Relaxed surfaces of BaSr11Fe8O24 (Cm)

Miller indices refer to the conventional cell with roughly a = 20.5 Å, b = 3.9 Å, c = 15.6 Å, beta = 101.0°. A slab's termination, or an adsorbate's site, needn't be the most stable one. Unless it was free, the lattice is the bulk crystal's, which may come from another functional.

A (100) slab (4 Ba, 32 Fe, 96 O and 44 Sr atoms), relaxed in r2SCAN+U with the first 80 atoms held:
176
Lattice="7.8139 0 0 -0.0003 15.6268 0 0 0 33.7767" pbc="T T F"
O 1.953 0.003 13.498
O 5.86 0.003 13.498
O 0 1.97 13.542
O 3.907 1.97 13.542
O 0 5.866 13.547
O 3.907 5.866 13.547
O 0 13.66 13.539
O 3.907 13.66 13.539
O 1.953 3.918 13.557
O 5.86 3.918 13.557
O 1.953 7.808 13.567
O 5.86 7.808 13.567
O 0 9.758 13.561
O 3.907 9.758 13.561
O 1.953 11.712 13.559
O 5.86 11.712 13.559
Fe 0 0.001 13.846
Fe 3.907 0.001 13.846
Fe 0 3.923 13.908
Fe 3.907 3.923 13.908
Fe 0 7.811 13.923
Fe 3.907 7.811 13.923
Fe 0 11.707 13.907
Fe 3.907 11.707 13.907
Sr 1.953 1.979 15.45
Sr 5.86 1.979 15.45
Sr 1.953 5.866 15.49
Sr 5.86 5.866 15.49
Sr 1.953 9.762 15.491
Sr 5.86 9.762 15.491
Sr 1.953 13.647 15.45
Sr 5.86 13.647 15.45
O 0 0 15.723
O 3.907 0 15.723
O 0 3.916 15.8
O 3.907 3.916 15.8
O 0 7.809 15.815
O 3.907 7.809 15.815
O 0 11.716 15.8
O 3.907 11.716 15.8
O 1.953 2.073 17.973
O 5.86 2.073 17.973
O 1.953 5.878 17.962
O 5.86 5.878 17.962
O 1.953 9.756 17.965
O 5.86 9.756 17.965
O 1.954 13.547 17.977
O 5.861 13.547 17.977
Sr 0 3.932 18.275
Sr 3.907 3.932 18.275
Sr 0 7.815 18.285
Sr 3.907 7.815 18.285
Sr 0 11.694 18.278
Sr 3.907 11.694 18.278
Ba 0 15.625 18.251
Ba 3.907 15.625 18.251
Fe 1.953 1.996 19.875
Fe 5.86 1.996 19.875
Fe 1.953 5.874 19.856
Fe 5.86 5.874 19.856
Fe 1.953 9.757 19.861
Fe 5.86 9.757 19.861
Fe 1.953 13.626 19.879
Fe 5.86 13.626 19.879
O 0 1.987 20.249
O 3.907 1.987 20.249
O 1.953 3.934 20.244
O 5.86 3.934 20.244
O 0 5.877 20.208
O 3.907 5.877 20.208
O 1.953 7.815 20.234
O 5.86 7.815 20.234
O 0 9.756 20.214
O 3.907 9.756 20.214
O 1.953 15.624 20.231
O 5.86 15.624 20.231
O 1.953 11.693 20.259
O 5.86 11.693 20.259
O 0 13.635 20.258
O 3.907 13.635 20.258
O 0.001 0.128 7.912
O 3.908 0.128 7.912
O 0.002 3.94 7.95
O 3.909 3.94 7.95
O 0.001 11.584 7.92
O 3.908 11.584 7.92
O 0.002 7.79 7.958
O 3.909 7.79 7.958
Ba 1.953 13.672 8.072
Ba 5.86 13.672 8.072
Sr 1.953 2.002 8.284
Sr 5.86 2.002 8.284
Sr 1.953 5.864 8.294
Sr 5.86 5.864 8.294
Sr 1.953 9.718 8.293
Sr 5.86 9.718 8.293
Fe 0 0.029 9.787
Fe 3.907 0.029 9.787
Fe 0 3.923 9.82
Fe 3.907 3.923 9.82
Fe 0 7.803 9.829
Fe 3.907 7.803 9.829
Fe 0 11.689 9.793
Fe 3.907 11.689 9.793
O 0 13.672 10.1
O 3.907 13.672 10.1
O 1.954 0.021 10.154
O 5.861 0.021 10.154
O 0 1.973 10.181
O 3.907 1.973 10.181
O 1.954 3.921 10.166
O 5.861 3.921 10.166
O 0 5.862 10.2
O 3.907 5.862 10.2
O 1.954 7.806 10.175
O 5.861 7.806 10.175
O 0 9.749 10.2
O 3.907 9.749 10.2
O 1.954 11.695 10.165
O 5.861 11.695 10.165
Sr 1.953 13.665 11.822
Sr 5.86 13.665 11.822
Sr 1.953 1.97 11.859
Sr 5.86 1.97 11.859
Sr 1.953 5.865 11.88
Sr 5.86 5.865 11.88
Sr 1.953 9.757 11.88
Sr 5.86 9.757 11.88
Sr 0 3.926 21.919
Sr 3.907 3.926 21.919
Sr 0 7.815 21.915
Sr 3.907 7.815 21.915
Sr 0 11.701 21.927
Sr 3.907 11.701 21.927
Sr 0 15.625 21.915
Sr 3.907 15.625 21.915
O 1.954 0 23.612
O 5.861 0 23.612
O 0.001 1.957 23.608
O 3.907 1.957 23.608
O 1.954 3.911 23.616
O 5.861 3.911 23.616
O 0 5.865 23.614
O 3.907 5.865 23.614
O 1.954 7.813 23.609
O 5.861 7.813 23.609
O 0 9.761 23.62
O 3.907 9.761 23.62
O 1.954 11.716 23.626
O 5.861 11.716 23.626
O 0 13.671 23.614
O 3.907 13.671 23.614
Fe 1.954 1.955 23.968
Fe 5.861 1.955 23.968
Fe 1.954 5.864 23.976
Fe 5.86 5.864 23.976
Fe 1.953 9.762 23.981
Fe 5.86 9.762 23.981
Fe 1.953 13.672 23.974
Fe 5.86 13.672 23.974
Sr 0 0.001 25.492
Sr 3.907 0.001 25.492
Sr 0 3.905 25.493
Sr 3.907 3.905 25.493
Sr -0.001 7.812 25.502
Sr 3.906 7.812 25.502
Sr -0.001 11.721 25.498
Sr 3.906 11.721 25.498
O 1.955 1.955 25.835
O 5.862 1.955 25.835
O 1.955 5.864 25.842
O 5.862 5.864 25.842
O 1.955 9.757 25.847
O 5.862 9.757 25.847
O 1.955 13.676 25.841
O 5.862 13.676 25.841

A (001) slab (2 Ba, 16 Fe, 48 O and 22 Sr atoms), relaxed in r2SCAN+U with the first 36 atoms held:
88
Lattice="7.8139 0 0 -1.9535 10.25 0 0 0 30.4797" pbc="T T F"
O 1.953 3.5 12.181
O 5.86 3.5 12.181
Sr 1.954 5.928 12.675
Sr 5.86 5.928 12.675
O 0 7.873 13.053
O 3.907 7.873 13.053
Sr 1.954 9.513 13.366
Sr 5.86 9.513 13.366
O 1.954 0.929 13.677
O 5.86 0.929 13.677
Sr 0 2.824 14.04
Sr 3.907 2.824 14.04
O 0 5.252 14.518
O 3.907 5.252 14.518
Fe 0 7.113 14.878
Fe 3.907 7.113 14.878
O 1.954 7.459 14.946
O 5.861 7.459 14.946
O 0 0.563 15.592
O 3.907 0.563 15.592
Fe 1.954 0.913 15.657
Fe 5.861 0.913 15.657
O 1.954 2.77 16.019
O 5.861 2.77 16.019
Sr 1.954 5.196 16.484
Sr 5.86 5.196 16.484
O 0 7.109 16.855
O 3.907 7.109 16.855
Sr 1.954 8.762 17.173
Sr 5.861 8.762 17.173
O 1.954 0.173 17.495
O 5.861 0.173 17.495
Sr 0 2.081 17.865
Sr 3.907 2.081 17.865
O 0 4.51 18.324
O 3.907 4.51 18.324
O 0.001 2.034 7.845
O 3.908 2.034 7.845
Fe 1.955 2.423 8.14
Fe 5.862 2.423 8.14
O 1.955 4.168 8.729
O 5.862 4.168 8.729
Ba 1.954 6.677 8.827
Ba 5.861 6.677 8.827
O 0 8.495 9.156
O 3.907 8.495 9.156
Sr -1.952 10.244 9.467
Sr 1.955 10.244 9.467
O 1.955 1.552 9.846
O 5.861 1.552 9.846
Sr 0.001 3.595 10.264
Sr 3.908 3.595 10.264
O 0.001 6.016 10.774
O 3.908 6.016 10.774
Fe 0 7.902 11.057
Fe 3.907 7.902 11.057
O 1.954 8.26 11.126
O 5.86 8.26 11.126
O 0 1.28 11.738
O 3.907 1.28 11.738
Fe 1.954 1.633 11.836
Fe 5.861 1.633 11.836
Fe 0 6.379 18.697
Fe 3.907 6.379 18.697
O 1.954 6.738 18.801
O 5.861 6.738 18.801
O 1.954 9.996 19.425
O 5.861 9.996 19.425
Fe 1.954 0.103 19.49
Fe 5.861 0.103 19.49
O 1.954 1.991 19.765
O 5.861 1.991 19.765
Sr 1.953 4.401 20.258
Sr 5.86 4.401 20.258
O 0 6.446 20.697
O 3.907 6.446 20.697
Sr 1.954 8.017 21.113
Sr 5.861 8.017 21.113
O 0 9.851 21.404
O 3.907 9.851 21.404
Sr 0 1.352 21.489
Sr 3.907 1.352 21.489
O 0 3.759 21.756
O 3.907 3.759 21.756
Fe 0 5.5 22.374
Fe 3.907 5.5 22.374
O 1.954 5.891 22.662
O 5.861 5.891 22.662

A (110) slab (4 Ba, 32 Fe, 96 O and 44 Sr atoms), relaxed in r2SCAN+U with the first 72 atoms held:
176
Lattice="10.4344 0 0 -2.9252 15.3505 0 0 0 30.5046" pbc="T T F"
O 3.072 2.578 12.166
O 2.355 6.419 12.169
O 1.612 10.24 12.166
O 0.805 14.073 12.152
Sr 5.457 3.055 12.639
Sr 4.738 6.867 12.64
Sr 4.002 10.679 12.638
Ba 3.242 14.54 12.633
O 7.73 1.513 13.016
O 6.961 5.315 13.007
O 6.23 9.125 13.006
O 5.541 12.953 13.014
Sr 8.98 3.722 13.334
Sr 8.242 7.531 13.332
Sr 7.508 11.346 13.331
Sr 6.766 15.219 13.33
O -1.706 13.591 13.645
O 0.545 2.101 13.657
O -0.178 5.937 13.658
O -0.916 9.757 13.657
Sr 2.73 0.548 14.017
Sr 2.043 4.371 14.025
Sr 1.313 8.198 14.025
Sr 0.546 12.01 14.017
O 5.149 1.11 14.499
O 4.427 4.832 14.497
O 3.699 8.641 14.496
O 2.997 12.38 14.498
Fe 6.998 1.382 14.861
O 7.002 3.351 14.934
Fe 6.256 5.179 14.858
O 6.252 7.155 14.929
Fe 5.524 8.993 14.857
O 5.535 10.969 14.931
Fe 4.817 12.805 14.861
O 4.786 14.834 14.928
O 0.524 0.113 15.571
Fe 0.514 2.1 15.641
O -0.185 3.951 15.575
Fe -0.2 5.93 15.644
O -0.927 7.771 15.572
Fe -0.942 9.747 15.641
O -1.661 11.597 15.571
Fe -1.736 13.588 15.629
O 2.341 2.439 16.002
O 1.623 6.279 16.004
O 0.881 10.101 16.002
O 0.073 13.933 15.987
Sr 4.726 2.916 16.474
Sr 4.007 6.728 16.475
Sr 3.271 10.54 16.473
Ba 2.511 14.4 16.469
O 6.23 5.175 16.843
O 5.498 8.985 16.842
O 4.81 12.814 16.849
O 6.999 1.373 16.851
Sr 8.248 3.582 17.17
Sr 7.51 7.392 17.168
Sr 6.777 11.207 17.166
Sr 6.034 15.08 17.165
O -0.187 1.962 17.492
O -0.91 5.798 17.494
O -1.647 9.617 17.492
O -2.437 13.452 17.481
Sr 1.999 0.408 17.853
Sr 1.311 4.232 17.86
Sr 0.581 8.059 17.86
Sr -0.185 11.87 17.853
O 4.417 0.971 18.335
O 3.696 4.693 18.332
O 2.967 8.502 18.331
O 2.266 12.241 18.333
O 2.062 0.398 7.839
O 1.346 4.24 7.817
O 0.614 8.066 7.814
O -0.128 11.901 7.831
Fe 2.095 2.402 8.111
Fe 1.374 6.23 8.11
Fe 0.633 10.052 8.109
Fe -0.146 13.889 8.137
O 3.811 2.726 8.71
O 3.087 6.555 8.722
O 2.347 10.38 8.713
Ba 4.025 14.685 8.739
O 1.554 14.216 8.775
Sr 6.166 3.208 9.016
Sr 5.45 7.003 9.006
Sr 4.711 10.798 9.017
O 8.321 1.643 9.097
O 7.537 5.429 9.089
O 6.804 9.229 9.088
O 6.125 13.044 9.092
Sr 0.012 0.021 9.413
Sr -0.731 3.854 9.382
Sr 8.97 7.668 9.378
Sr 8.227 11.486 9.379
O 1.194 2.232 9.802
O 0.466 6.059 9.799
O -0.273 9.876 9.797
O -1.078 13.709 9.802
Sr 3.536 0.7 10.233
Sr 2.817 4.522 10.234
Sr 2.086 8.345 10.235
Sr 1.345 12.162 10.234
O 5.914 1.255 10.69
O 5.191 4.976 10.727
O 4.46 8.787 10.727
O 3.759 12.526 10.693
Fe 7.777 1.514 10.993
Fe 7.049 5.33 11.011
Fe 6.316 9.144 11.01
Fe 5.589 12.968 10.992
O 5.554 14.98 11.044
O 7.786 3.5 11.08
O 7.045 7.306 11.078
O 6.317 11.118 11.078
O 1.23 0.251 11.697
O 0.527 4.088 11.701
O -0.215 7.907 11.697
O -0.949 11.73 11.7
Fe 1.235 2.24 11.803
Fe 0.519 6.068 11.804
Fe -0.223 9.886 11.799
Fe -1.013 13.721 11.794
Fe 6.274 1.243 18.708
Fe 5.536 5.041 18.702
Fe 4.805 8.857 18.7
Fe 4.093 12.668 18.705
O 6.293 3.213 18.818
O 5.539 7.019 18.807
O 4.826 10.837 18.814
O 4.084 14.7 18.812
O 9.456 3.798 19.429
O 8.714 7.622 19.428
O 7.984 11.448 19.423
O 7.244 15.313 19.423
Fe -0.276 1.947 19.494
Fe -0.991 5.779 19.497
Fe -1.731 9.6 19.495
Fe -2.514 13.441 19.484
O 1.581 2.292 19.771
O 0.861 6.133 19.77
O 0.121 9.959 19.769
O -0.675 13.792 19.753
Sr 3.948 2.767 20.272
Sr 3.228 6.58 20.265
Sr 2.494 10.392 20.271
Ba 1.752 14.256 20.294
O 6.31 1.241 20.724
O 5.586 5.051 20.708
O 4.854 8.866 20.706
O 4.124 12.682 20.72
Sr 7.513 3.438 21.133
Sr 6.779 7.256 21.125
Sr 6.043 11.077 21.126
Sr 5.293 14.929 21.127
O 9.672 1.848 21.412
O 8.952 5.686 21.413
O 8.215 9.514 21.415
O 7.44 13.349 21.399
Sr 1.292 0.268 21.499
Sr 0.603 4.095 21.498
Sr -0.128 7.927 21.502
Sr -0.891 11.742 21.499
O 2.961 4.556 21.78
O 2.234 8.362 21.781
O 3.653 0.802 21.872
O 1.496 12.112 21.871
Fe 5.396 1.08 22.425
Fe 4.675 4.882 22.398
Fe 3.946 8.691 22.398
Fe 3.219 12.496 22.424
O 5.45 3.058 22.709
O 4.707 6.862 22.693
O 3.993 10.673 22.704
O 3.227 14.535 22.695
